Crystal record: BaZn2O3 (Cmmm)

This crystal was modelled from BaCu2O3 (Cmmm; itself a constructed crystal) by replacing Cu by Zn.

PBEsol: plane-wave DFT (VASP), gave the structure
PET-OMat-S: machine-learned potential, relaxed for itself

Computing times, on virtual CPUs of a shared Intel Xeon server
Method | k-points | One run
PBEsol (VASP) | 10×10×10 | 2.5 min on 8 CPUs
PET-OMat-S | n/a | under 1 s on 1 CPU
One run is the wall time to compute the 6-atom cell from scratch, at fixed geometry with those k-points, plus any analysis of its bands, orbitals and charges, which differs between methods.

A machine-learned potential finds that this structure, once disturbed, distorts and gains at least 143 meV per atom.

data_BaZn2O3
_symmetry_space_group_name_H-M 'Cmmm'
_symmetry_Int_Tables_number 65
_cell_length_a 4.287
_cell_length_b 11.57
_cell_length_c 3.743
_cell_angle_alpha 90
_cell_angle_beta 90
_cell_angle_gamma 90
loop_
_atom_site_label
_atom_site_fract_x
_atom_site_fract_y
_atom_site_fract_z
O1 0 0.5 0.5
O2 0 0.1703 0.5
Zn1 0 0.3336 0.5
Ba1 0 0 0

Ba has 8 O at 2.72 to 2.85 Å; Zn has 4 O at 1.89 to 2.14 Å.

Property | Method and value
Band gap (eV) | PBEsol gives 0.58
Formation energy (eV/atom) | PBEsol gives −1.706
Volume per atom (Å³) | PBEsol gives 15.47, PET-OMat-S gives 16.47
Harmonic-mean electron mass (m_e) | PBEsol gives 0.362

In PBEsol the gap is indirect; the valence edge is mainly O p.

At 0 K, PET-OMat-S finds it unstable against strain.